Relaxed structures from a DFT study of an O vacancy holding one H in amorphous In-Zn oxide (In:Zn = 1:5)

They can include metastable forms and reference structures, such as a clean host or a free molecule. Learned potentials proposed many of the starting structures, and made any amorphous part.

A periodic cell (HIn12O77Zn60, charge +1), relaxed in HSE06:
150
Lattice="12.2896 0 0 0 12.2896 0 0 0 12.2896" pbc="T T T"
In 12.053 11.844 0.006
Zn 5.755 0.054 0.134
O 3.881 0.461 0.193
O 0.832 8.067 0.326
Zn 6.86 3.225 0.538
Zn 11.306 8.861 0.524
O 0.433 1.597 0.559
O 10.57 7.005 0.608
O 9.249 9.594 0.651
O 10.114 0.497 0.779
O 7.115 1.238 0.806
Zn 2.467 5.004 0.892
O 6.59 7.251 0.954
O 6.524 10.718 0.997
Zn 4.644 7.708 1.225
Zn 2.793 11.638 1.295
O 3.053 3.204 1.421
Zn 7.628 8.88 1.37
O 0.68 5.475 1.584
O 11.702 10.51 1.641
Zn 9.829 11.078 1.757
Zn 11.181 1.642 1.899
O 8.859 5.239 1.886
O 3.339 6.479 1.968
Zn 1.459 7.277 1.966
O 6.291 4.145 2.068
Zn 1.519 2.202 2.158
Zn 7.028 5.897 2.305
Zn 7.924 0.665 2.393
Zn 10.178 6.782 2.457
Zn 4.633 3.428 2.584
O 4.754 9.044 2.683
Zn 6.094 10.501 2.861
O 0.303 0.827 3.105
O 10.936 3.114 3.062
O 2.817 11.257 3.125
Zn 0.108 4.793 3.345
O 1.313 8.636 3.337
O 7.418 9.049 3.291
Zn 12 9.72 3.388
O 9.063 11.72 3.423
Zn 3.094 9.334 3.507
In 9.159 4.01 3.587
O 10.441 8.525 3.593
O 8.109 2.104 3.677
O 4.558 1.846 3.779
O 1.372 3.156 3.877
Zn 3.36 6.017 3.887
O 10.641 5.677 3.996
Zn 5.669 8.078 4.088
Zn 9.009 9.796 4.059
Zn 4.089 0.015 4.189
Zn 1.275 11.981 4.248
O 4.337 4.453 4.327
O 5.966 11.781 4.292
O 6.816 6.457 4.36
Zn 12.044 2.268 4.511
O 1.476 5.773 4.514
Zn 6.391 1.563 4.665
Zn 9.229 0.906 4.848
O 3.601 7.78 4.912
In 3.079 2.78 5.022
Zn 1.621 7.656 5.001
Zn 10.821 7.338 5.122
O 0.011 10.712 5.169
O 2.584 0.597 5.447
In 6.119 4.718 5.421
O 8.259 4.09 5.633
O 10.913 1.382 5.805
O 5.973 9.031 5.858
In 7.659 7.773 6.008
O 8.633 9.757 5.958
O 7.779 0.686 6.121
O 5.808 2.716 6.236
O 11.525 4.096 6.185
O 0.114 7.577 6.184
In 6.761 11.05 6.2
Zn 11.276 11.872 6.252
Zn 9.812 5.014 6.427
In 0.848 5.312 6.47
O 9.483 6.937 6.496
Zn 4.209 8.659 6.634
Zn 0.572 9.423 6.59
O 2.406 3.785 6.685
O 2.559 9.808 6.709
O 5.274 5.886 6.9
Zn 2.943 11.755 6.983
O 4.963 11.798 7.148
In 7.713 2.502 7.285
Zn 3.569 5.29 7.394
Zn 11.204 2.714 7.493
Zn 4.89 1.43 7.564
Zn 9.318 10.104 7.742
O 1.983 6.18 7.953
O 10.565 11.586 7.979
O 7.384 7.358 8.099
O 7.449 10.613 8.225
O 9.526 2.337 8.438
In 2.501 2.477 8.479
O 10.076 5.042 8.474
O 0.331 9.687 8.492
H 4.883 3.708 8.613
Zn 6.256 5.804 8.566
O 4.72 9.009 8.608
O 7.175 4.093 8.699
Zn 2.301 9.558 8.689
O 6.473 1.466 8.785
In 9.261 6.879 8.846
O 0.352 3.163 8.884
Zn 6.66 8.959 8.896
Zn 4.669 10.984 8.946
O 4.064 4.074 8.967
O 2.744 11.479 9.045
O 9.829 8.819 9.196
Zn 9.974 0.687 9.275
Zn 11.993 11.225 9.366
Zn 11.688 4.857 9.531
Zn 7.095 12.076 9.457
Zn 8.907 4.018 9.763
Zn 11.797 8.499 9.773
Zn 1.772 6.414 9.856
Zn 6.505 2.838 10.126
O 2.349 8.265 10.055
O 12.099 6.656 10.173
Zn 4.251 7.888 10.202
O 5.468 6.387 10.3
O 11.73 0.579 10.36
O 8.757 12.027 10.505
O 2.302 1.993 10.611
O 5.604 11.458 10.578
O 8.626 5.947 10.715
Zn 2.739 0.039 10.781
Zn 4.332 4.871 10.814
O 7.272 8.885 10.793
In 9.12 9.962 10.909
In 0.253 2.505 10.973
O 11.306 10.112 11.059
O 8.2 2.968 11.301
O 2.529 5.295 11.265
O 11.282 4.203 11.372
Zn 7.073 6.923 11.36
O 5.278 3.303 11.527
Zn 5.774 9.836 11.704
Zn 2.17 9.146 11.802
Zn 8.734 1.183 11.884
Zn 3.628 2.372 12.046
O 4.171 8.81 11.981
O 1.754 11.094 12.038
Zn 12.234 6.179 12.157
Zn 9.657 5.32 12.288
